Relaxed point defects in Ho6Cu2In (Immm)

Each is one defect in a periodic cell, named by the atoms that it adds and removes. Nearby atoms may have rearranged, and its site needn't be the most stable one. Unless it was free, the lattice is the bulk crystal's, which may come from another functional.

One Ho vacancy (Cu12Ho35In6, net moment 0.7 μB), relaxed in r2SCAN:
53
Lattice="0 9.7834 0 0 0 -10.1492 -13.9376 -24.4584 15.2238" pbc="T T T"
Ho -0.064 6.845 -7.936
Ho -2.889 -4.867 -6.88
Cu -0.028 0.015 -6.301
Ho -1.962 -1.795 -5.075
In -4.57 0.037 -5.075
Ho -1.923 1.926 -5.075
In -0.047 4.926 -5.075
Cu -0.028 0.015 -3.848
Ho -2.889 -4.867 -3.269
Ho -4.715 -7.811 -2.684
Ho -4.682 -1.914 -2.655
Ho -0.064 6.845 -2.213
Ho -7.557 -9.753 -1.776
Ho -1.855 0.085 -1.815
Cu -4.736 -4.829 -1.228
Ho -6.722 -6.633 0
Ho -6.731 -3.068 0
Ho -2.724 -3.096 0
In -4.691 0.04 0
Cu -0.097 1.331 0
Ho -2.822 3.17 0
Cu -0.015 8.487 0
Cu -4.736 -4.829 1.228
Ho -7.557 -9.753 1.776
Ho -1.855 0.085 1.815
Ho -9.358 -6.798 2.378
Ho -9.374 -12.663 2.513
Ho -4.715 -7.811 2.684
Ho -4.682 -1.914 2.655
Ho -12.151 -14.612 3.291
Ho -6.51 -4.881 3.308
Cu -9.336 -9.915 3.868
Ho -11.313 -17.91 5.075
In -9.308 -14.773 5.075
In -11.349 -11.585 5.075
Ho -7.222 -11.578 5.075
Ho -7.368 -8.038 5.075
Cu -4.682 -6.391 5.075
Cu -4.683 -3.34 5.075
Cu -9.336 -9.915 6.281
Ho -6.51 -4.881 6.841
Ho -12.151 -14.612 6.858
Ho -13.918 -21.296 7.117
Ho -9.374 -12.663 7.636
Ho -9.358 -6.798 7.772
Ho -11.142 -19.537 8.364
Ho -12.05 -16.496 10.149
In -9.444 -14.566 10.149
Ho -12.103 -12.78 10.149
Cu -9.365 -11.336 10.149
Cu -9.362 -8.269 10.149
Ho -11.142 -19.537 11.935
Ho -13.918 -21.296 13.181

One Cu vacancy (Cu11Ho36In6), relaxed in r2SCAN:
53
Lattice="0 9.7834 0 0 0 -10.1492 -13.9376 -24.4584 15.2238" pbc="T T T"
Cu 0 1.469 -10.139
Cu 0 8.315 -10.139
Ho 0 3.021 -7.799
Ho 0 6.762 -7.799
Ho -2.843 -4.892 -6.839
Cu -4.643 -6.402 -5.063
Cu -4.643 -3.382 -5.063
Ho -2.015 -1.805 -5.08
Ho -2.015 1.805 -5.08
In 0 4.892 -5.074
Cu 0 0 -4.081
Ho -2.848 -4.892 -3.258
Ho -4.641 -7.842 -2.661
Ho -4.641 -1.941 -2.661
Ho 0 2.93 -2.453
Ho 0 6.854 -2.453
Ho -1.759 0 -1.865
Ho -7.508 -9.783 -1.789
Cu -4.643 -4.892 -1.19
In 0 4.892 -0.104
In -9.285 -14.675 0.009
Cu -9.295 -11.293 0.012
Cu -9.295 -8.273 0.012
Ho -6.639 -6.697 0.01
Ho -6.639 -3.086 0.01
Ho -2.631 -3.073 0.001
In -4.618 0 0.009
Ho -2.631 3.073 0.001
Cu -4.623 -4.892 1.225
Ho -7.494 -9.783 1.814
Ho -1.745 0 1.819
Ho -9.296 -12.734 2.413
Ho -9.296 -6.833 2.413
Ho -4.616 -7.846 2.676
Ho -4.616 -1.938 2.676
Ho -12.178 -14.675 3.21
Ho -6.43 -4.892 3.285
Cu -9.295 -9.783 3.885
Ho -11.307 -17.748 5.075
In -9.32 -14.675 5.084
Ho -11.307 -11.602 5.075
Ho -7.298 -11.589 5.084
Ho -7.298 -7.978 5.084
In -4.653 0 5.083
Cu -9.315 -9.783 6.3
Ho -12.192 -14.675 6.894
Ho -6.444 -4.892 6.889
Ho -9.321 -12.737 7.75
Ho -9.321 -6.829 7.75
Ho -11.094 -9.783 8.385
Ho -11.922 -16.48 10.143
Ho -11.922 -12.87 10.143
Ho -11.09 -9.783 11.965

One In vacancy (Cu12Ho36In5), relaxed in r2SCAN:
53
Lattice="0 9.7834 0 0 0 -10.1492 -13.9376 -24.4584 15.2238" pbc="T T T"
Ho -0.016 2.952 -7.746
Ho -0.016 6.832 -7.746
Ho -2.852 -4.892 -6.839
Cu -0.036 0 -6.308
Ho -2.015 -1.773 -5.075
Ho -2.015 1.773 -5.075
In -0.006 4.892 -5.075
Cu -0.036 0 -3.841
Ho -2.852 -4.892 -3.31
Ho -4.63 -7.843 -2.672
Ho -4.63 -1.94 -2.672
Ho -0.016 2.952 -2.403
Ho -0.016 6.832 -2.403
Ho -7.468 -9.783 -1.817
Ho -1.794 0 -1.764
Cu -4.61 -4.892 -1.233
Ho -6.555 -6.656 0
Ho -6.555 -3.128 0
Ho -2.631 -3.118 0
In -4.64 0 0
Ho -2.631 3.118 0
Cu -4.61 -4.892 1.233
Ho -7.468 -9.783 1.817
Ho -1.794 0 1.764
Ho -9.292 -12.838 2.123
Ho -9.292 -6.728 2.123
Ho -4.63 -7.843 2.672
Ho -4.63 -1.94 2.672
Ho -12.133 -14.675 3.279
Ho -6.45 -4.892 3.279
Cu -9.292 -9.783 3.857
Cu -13.932 -22.918 5.075
In -13.811 -19.567 5.075
Ho -11.191 -17.702 5.075
Cu -13.932 -16.215 5.075
In -9.292 -14.675 5.075
Ho -11.191 -11.648 5.075
Ho -7.392 -11.648 5.075
Ho -7.392 -7.919 5.075
Cu -4.652 -6.432 5.075
Cu -4.652 -3.352 5.075
In -4.773 0 5.075
Cu -9.292 -9.783 6.293
Ho -12.133 -14.675 6.87
Ho -6.45 -4.892 6.87
Ho -9.292 -12.838 8.027
Ho -9.292 -6.728 8.027
Ho -11.115 -9.783 8.332
Ho -12.029 -16.439 10.149
Ho -12.029 -12.911 10.149
Cu -9.292 -11.098 10.149
Cu -9.292 -8.469 10.149
Ho -11.115 -9.783 11.966
